Relaxed structures: Fm-3m Cu(100) on Pna21 CdP2(100)

9 cells of Cu(100) on 2 of CdP2(100), with [01-1] along [01-1]; the film is strained by +0.9% and −3.4% in the plane and +1.9% along its normal. The learned potential PET-MAD placed the film on the substrate, for up to three pairs of terminations. DFT then relaxed up to 6 Å on each side of the interface, with the rest of the substrate held and the rest of the film rigid, and the same atoms of each slab alone.

The interface (Cd16Cu63P32), relaxed in r2SCAN+rVV10:
111
Lattice="5.1701 5.4024 0 -5.1701 5.4024 0 0 0 44.8" pbc="T T F"
P -0.648 2.498 7.275
P -0.648 7.901 7.275
Cd -2.375 6.047 7.56
Cd 2.795 6.047 7.56
P -1.759 3.843 8.567
P 3.411 3.843 8.567
P 0.71 1.497 8.719
P 0.71 6.899 8.719
P 1.788 3.017 9.825
P 1.788 8.42 9.825
Cd 0.014 4.845 10.166
Cd 0.014 10.248 10.166
Cd -2.582 7.562 12.059
Cd 2.588 7.562 12.059
P -0.795 5.72 12.394
P 4.375 5.72 12.394
P -1.813 4.176 13.518
P 3.357 4.176 13.518
P 0.772 1.226 13.642
P 0.772 6.628 13.642
P -3.38 5.085 14.766
P 1.79 5.085 14.766
Cd 0.003 3.242 15.101
Cd 0.003 8.645 15.101
Cd -2.582 5.944 17.019
Cd 2.588 5.944 17.019
P -0.795 2.384 17.354
P -0.795 7.786 17.354
P -1.813 3.927 18.477
P 3.357 3.927 18.477
P 0.772 1.475 18.602
P 0.772 6.878 18.602
P 1.79 3.019 19.725
P 1.79 8.421 19.725
Cd 0.003 4.861 20.06
Cd 0.003 10.264 20.06
Cd 2.679 7.598 21.938
Cd -2.645 7.513 21.986
P -0.809 5.715 22.282
P 4.427 5.726 22.318
P -1.699 4.122 23.443
P 3.122 4.352 23.38
P 0.709 6.819 23.424
P 0.86 1.05 23.65
Cd 0.291 3.247 24.818
P -3.312 4.865 24.808
P 1.894 5.576 24.774
Cd -0.439 8.562 24.881
Cu 2.706 6.726 26.659
Cu 0.879 1.532 26.838
Cu 0.952 4.905 26.785
Cu -2.361 5.356 26.781
Cu 1.278 8.79 26.814
Cu 2.771 3.163 26.85
Cu 4.475 5.001 26.888
Cu -0.531 6.939 26.917
Cu -0.962 3.267 27.016
Cu -0.818 1.423 28.625
Cu 0.97 3.242 28.636
Cu 2.715 4.99 28.627
Cu -0.703 5.123 28.639
Cu 1.126 6.854 28.626
Cu -0.61 8.684 28.635
Cu -4.136 5.154 28.653
Cu -2.417 6.918 28.667
Cu -2.49 3.313 28.757
Cu 2.751 3.261 30.448
Cu 0.986 1.496 30.456
Cu -0.72 3.284 30.455
Cu -2.421 5.112 30.473
Cu 1.013 5.063 30.451
Cu 4.455 5.074 30.459
Cu -0.671 6.886 30.45
Cu 2.737 6.864 30.49
Cu 1.011 8.694 30.49
Cu -0.708 1.48 32.286
Cu -2.431 3.281 32.286
Cu 1.016 3.281 32.286
Cu -4.154 5.082 32.286
Cu -0.708 5.082 32.286
Cu 2.739 5.082 32.286
Cu -2.431 6.882 32.286
Cu 1.016 6.882 32.286
Cu -0.708 8.683 32.286
Cu 1.015 1.481 34.075
Cu -0.709 3.282 34.075
Cu 2.738 3.282 34.075
Cu -2.432 5.083 34.075
Cu 1.015 5.083 34.075
Cu 4.462 5.083 34.075
Cu -0.709 6.884 34.075
Cu 2.738 6.884 34.075
Cu 1.015 8.684 34.075
Cu -0.71 1.478 35.883
Cu -2.433 3.279 35.883
Cu 1.013 3.279 35.883
Cu -4.157 5.08 35.883
Cu -0.71 5.08 35.883
Cu 2.737 5.08 35.883
Cu -2.433 6.88 35.883
Cu 1.013 6.88 35.883
Cu -0.71 8.681 35.883
Cu 1.013 1.477 37.636
Cu -0.71 3.278 37.636
Cu 2.736 3.278 37.636
Cu -2.434 5.079 37.636
Cu 1.013 5.079 37.636
Cu 4.46 5.079 37.636
Cu -0.71 6.88 37.636
Cu 2.736 6.88 37.636
Cu 1.013 8.681 37.636

The strained slab of Fm-3m Cu(100) alone (Cu63), relaxed in r2SCAN+rVV10:
63
Lattice="5.1701 5.4024 0 -5.1701 5.4024 0 0 0 24" pbc="T T F"
Cu 1.026 1.473 6.597
Cu -0.698 3.274 6.597
Cu 2.75 3.273 6.597
Cu -2.421 5.074 6.597
Cu 1.026 5.073 6.597
Cu 4.477 5.071 6.597
Cu -0.697 6.874 6.597
Cu 2.753 6.871 6.597
Cu 1.029 8.672 6.597
Cu -0.696 1.471 8.361
Cu -2.419 3.272 8.361
Cu 1.026 3.273 8.361
Cu -4.142 5.073 8.361
Cu -0.698 5.074 8.361
Cu 2.751 5.072 8.361
Cu -2.421 6.875 8.361
Cu 1.028 6.873 8.361
Cu -0.695 8.674 8.361
Cu 1.028 1.472 10.176
Cu -0.696 3.273 10.176
Cu 2.751 3.273 10.175
Cu -2.419 5.074 10.176
Cu 1.027 5.074 10.175
Cu 4.475 5.073 10.176
Cu -0.696 6.875 10.175
Cu 2.751 6.873 10.176
Cu 1.028 8.674 10.176
Cu -0.696 1.472 12.002
Cu -2.419 3.273 12.002
Cu 1.028 3.273 12.002
Cu -4.142 5.074 12.002
Cu -0.696 5.074 12.002
Cu 2.751 5.074 12.002
Cu -2.419 6.874 12.002
Cu 1.028 6.874 12.002
Cu -0.696 8.675 12.002
Cu 1.027 1.473 13.791
Cu -0.697 3.274 13.791
Cu 2.75 3.274 13.791
Cu -2.42 5.075 13.791
Cu 1.027 5.075 13.791
Cu 4.474 5.075 13.791
Cu -0.696 6.876 13.791
Cu 2.75 6.876 13.791
Cu 1.027 8.676 13.791
Cu -0.698 1.47 15.598
Cu -2.421 3.271 15.598
Cu 1.025 3.271 15.598
Cu -4.145 5.072 15.598
Cu -0.698 5.071 15.598
Cu 2.749 5.072 15.598
Cu -2.421 6.872 15.598
Cu 1.025 6.872 15.598
Cu -0.698 8.673 15.598
Cu 1.025 1.469 17.351
Cu -0.698 3.27 17.351
Cu 2.748 3.27 17.351
Cu -2.422 5.071 17.351
Cu 1.025 5.071 17.351
Cu 4.472 5.071 17.351
Cu -0.698 6.872 17.351
Cu 2.748 6.872 17.351
Cu 1.025 8.672 17.351
